Relaxed structures: Al2WO6

Biaxial strain was applied to Al2WO6 in the (0001) plane. Positive strain is tensile. Indices refer to the conventional cell of the ordered crystal (P-31m). The atoms and the rest of the lattice relaxed, so that the only stress is the imposed one.

Al2WO6 (P-31m), relaxed in r2SCAN+D3(BJ)-ATM:
{"group": "P-31m", "cell": {"a": 4.748, "c": 4.267}, "sites": [["Al", "2c", "1/3", "2/3", 0], ["O", "6k", 0, 0.3313, 0.2405], ["W", "1b", 0, 0, 0.5]]}

Al2WO6 (P-31m), -1.2% biaxial strain in the (0001) plane, relaxed in r2SCAN:
{"group": "P-31m", "cell": {"a": 4.698, "c": 4.313}, "sites": [["Al", "2c", "1/3", "2/3", 0], ["O", "6k", 0, 0.3319, 0.2404], ["W", "1b", 0, 0, 0.5]]}

Al2WO6 (P-31m), -1.2% biaxial strain in the (0001) plane, relaxed in PBEsol:
{"group": "P-31m", "cell": {"a": 4.706, "c": 4.315}, "sites": [["Al", "2c", "1/3", "2/3", 0], ["O", "6k", 0, 0.3316, 0.2409], ["W", "1b", 0, 0, 0.5]]}

Al2WO6 (P-31m), -1.2% biaxial strain in the (0001) plane, relaxed in r2SCAN+D3(BJ)-ATM:
{"group": "P-31m", "cell": {"a": 4.691, "c": 4.306}, "sites": [["Al", "2c", "1/3", "2/3", 0], ["O", "6k", 0, 0.3322, 0.2405], ["W", "1b", 0, 0, 0.5]]}

Al2WO6 (P-31m), -2.4% biaxial strain in the (0001) plane, relaxed in r2SCAN:
{"group": "P-31m", "cell": {"a": 4.641, "c": 4.353}, "sites": [["Al", "2c", "1/3", "2/3", 0], ["O", "6k", 0, 0.3328, 0.2404], ["W", "1b", 0, 0, 0.5]]}

Al2WO6 (P-31m), -2.4% biaxial strain in the (0001) plane, relaxed in PBEsol:
{"group": "P-31m", "cell": {"a": 4.649, "c": 4.356}, "sites": [["Al", "2c", "1/3", "2/3", 0], ["O", "6k", 0, 0.3326, 0.2409], ["W", "1b", 0, 0, 0.5]]}

Al2WO6 (P-31m), -2.4% biaxial strain in the (0001) plane, relaxed in r2SCAN+D3(BJ)-ATM:
{"group": "P-31m", "cell": {"a": 4.634, "c": 4.346}, "sites": [["Al", "2c", "1/3", "2/3", 0], ["O", "6k", 0, 0.3331, 0.2404], ["W", "1b", 0, 0, 0.5]]}

Al2WO6 (P-31m), -3.6% biaxial strain in the (0001) plane, relaxed in r2SCAN:
{"group": "P-31m", "cell": {"a": 4.584, "c": 4.394}, "sites": [["Al", "2c", "1/3", "2/3", 0], ["O", "6k", 0, 0.3337, 0.2404], ["W", "1b", 0, 0, 0.5]]}

Al2WO6 (P-31m), -3.6% biaxial strain in the (0001) plane, relaxed in PBEsol:
{"group": "P-31m", "cell": {"a": 4.592, "c": 4.398}, "sites": [["Al", "2c", "1/3", "2/3", 0], ["O", "6k", 0, 0.3335, 0.2409], ["W", "1b", 0, 0, 0.5]]}

Al2WO6 (P-31m), -3.6% biaxial strain in the (0001) plane, relaxed in r2SCAN+D3(BJ)-ATM:
{"group": "P-31m", "cell": {"a": 4.577, "c": 4.388}, "sites": [["Al", "2c", "1/3", "2/3", 0], ["O", "6k", 0, 0.334, 0.2404], ["W", "1b", 0, 0, 0.5]]}

Al2WO6 (P-31m), -3.6% biaxial strain in the (0001) plane, other dimensions held, relaxed in r2SCAN:
{"group": "P-31m", "cell": {"a": 4.584, "c": 4.274}, "sites": [["Al", "2c", "1/3", "2/3", 0], ["O", "6k", 0, 0.3354, 0.2412], ["W", "1b", 0, 0, 0.5]]}

Al2WO6 (P-31m), -3.6% biaxial strain in the (0001) plane, other dimensions held, relaxed in PBEsol:
{"group": "P-31m", "cell": {"a": 4.592, "c": 4.274}, "sites": [["Al", "2c", "1/3", "2/3", 0], ["O", "6k", 0, 0.3352, 0.2418], ["W", "1b", 0, 0, 0.5]]}

Al2WO6 (P-31m), -3.6% biaxial strain in the (0001) plane, other dimensions held, relaxed in r2SCAN+D3(BJ)-ATM:
{"group": "P-31m", "cell": {"a": 4.577, "c": 4.267}, "sites": [["Al", "2c", "1/3", "2/3", 0], ["O", "6k", 0, 0.3356, 0.2413], ["W", "1b", 0, 0, 0.5]]}
